Computed properties of SrNi3ZnAl (P2/m)

SrNi3ZnAl was modelled from CaNi3ZnAl (P2/m; itself a constructed crystal) by replacing Ca by Sr.

How was it computed?
The geometry is from r2SCAN (our DFT code, 500 eV cutoff) under symmetry constraints. Values from the hybrid HSE06 (our DFT code) follow a separate relaxation.

Computing times, on virtual CPUs of a shared AMD EPYC server
Method | k-points | One run
r2SCAN (our DFT code) | 9×10×9 | 1.8 min on 1 CPU
r2SCAN+SOC (our DFT code) | 9×10×9 | 2 min on 2 CPUs
HSE06 (our DFT code) | 7×8×7 | 63 s on 4 CPUs
HSE12s+SOC (our DFT code) | 7×8×7 | 3.2 min on 16 CPUs
One run is the wall time to compute the 6-atom cell from scratch, at fixed geometry with those k-points, plus any analysis of its bands, orbitals and charges, which differs between methods.

The properties listed below are for a state with no moment on Ni. The plasma energy is the unscreened one, from the bands' slopes on the Fermi surface, which was sampled on a fine grid of its own, and not on the k-mesh. It is not the plasmon's energy, which is shifted by transitions between bands. Among metals that have been measured, Drude fits to optical data mostly come within 10% of such values for simple and noble metals. They are up to about 40% lower for transition metals and their compounds, and lower still for strongly correlated ones. The mean over directions is a root mean square. The resistivity is only the part that phonons cause in a perfect, ordered crystal, by the Boltzmann equation with harmonic phonons and no thermal expansion. In tests, half of 74 compounds measured 1.1 to 2 times r2SCAN's value, or 1.2 to 2.1 times PBEsol's, in part from their defects. A quarter measured more, carbides often several times as much, and a few about a third less than was computed. The mean over directions is the inverse of the mean conductivity, and is near a polycrystal's value. HSE06 tends to make a metal's bands too wide and its moments too large, so a GGA is often nearer to measurement.

Where are the atoms?
The crystal is monoclinic (P2/m). Its primitive cell in extended XYZ format, in Å:
6
Lattice="5.101 0 -0.0218 0 3.9336 0 -2.5002 0 4.7009" pbc="T T T"
Al -1.25 1.967 2.35
Sr 0 0 0
Ni 1.3 1.967 2.34
Ni 0.041 0 3.027
Ni 2.56 0 1.652
Zn 2.55 1.967 -0.011

What is known of its stability?
At 0 K, r2SCAN finds no imaginary vibration in a supercell of 72 atoms.

What does the calculation predict?
Formation energy (eV/atom): r2SCAN gives −0.246, HSE06 gives −0.242
Volume per atom (Å³): r2SCAN gives 15.69, HSE06 gives 15.89
Resistivity from phonons at 300 K (mean over directions), in μΩ cm: r2SCAN gives 18.7
Drude plasma energy (mean over directions), in eV: r2SCAN gives 4.32

It has no band gap in r2SCAN. It has none in HSE06 or HSE12s+SOC either. Local-orbital BLYP in the program SIESTA disagrees on the formation energy, giving −0.386 eV/atom.